Relaxed crystal structures

Cu12VAs3S16 (R3c), relaxed in r2SCAN:
{"group": "R3c", "cell": {"a": 14.851, "c": 18.169}, "sites": [["Cu", "18b", 0.0019, 0.2458, 0.0028], ["Cu", "18b", 0.002, 0.5005, 1], ["Cu", "18b", 0.0851, 0.1714, 0.6617], ["Cu", "18b", 0.1706, 0.084, 0.3354], ["V", "6a", 0, 0, 0.249], ["As", "18b", 0.0021, 0.2504, 0.5017], ["S", "6a", 0, 0, 0.3695], ["S", "18b", 0.0009, 0.2547, 0.3773], ["S", "18b", 0.0017, 0.2524, 0.8765], ["S", "18b", 0.0744, 0.1602, 0.5368], ["S", "18b", 0.1618, 0.0801, 0.2089], ["S", "18b", 0.1668, 0.3365, 0.209]]}

Cu2InBS4 (I-4), relaxed in r2SCAN:
{"group": "I-4", "cell": {"a": 5.22, "c": 10.256}, "sites": [["Cu", "2a", 0, 0, 0], ["Cu", "2c", 0, 0.5, 0.25], ["In", "2b", 0, 0, 0.5], ["B", "2d", 0, 0.5, 0.75], ["S", "8g", 0.2027, 0.2654, 0.8564]]}

Cu2InBS4 (I-42m), relaxed in r2SCAN:
{"group": "I-42m", "cell": {"a": 5.234, "c": 10.091}, "sites": [["B", "2a", 0, 0, 0], ["In", "2b", 0, 0, 0.5], ["Cu", "4d", 0, 0.5, 0.25], ["S", "8i", 0.2049, 0.2049, 0.1213]]}

Cu2AlBS4 (I-4), relaxed in r2SCAN:
{"group": "I-4", "cell": {"a": 5.122, "c": 9.85}, "sites": [["Cu", "2a", 0, 0, 0], ["Cu", "2c", 0, 0.5, 0.25], ["Al", "2b", 0, 0, 0.5], ["B", "2d", 0, 0.5, 0.75], ["S", "8g", 0.2192, 0.2794, 0.6362]]}

Cu2Ga2TeS3 (C2), relaxed in r2SCAN:
{"group": "C2", "cell": {"a": 12.141, "b": 5.484, "c": 5.513, "beta": 116.31}, "sites": [["Cu", "4c", 0.1382, 0, 0.8629], ["Ga", "4c", 0.1301, 0.5417, 0.3961], ["Te", "2a", 0, 0.2593, 0], ["S", "2b", 0, 0.78, 0.5], ["S", "4c", 0.25, 0.2769, 0.746]]}
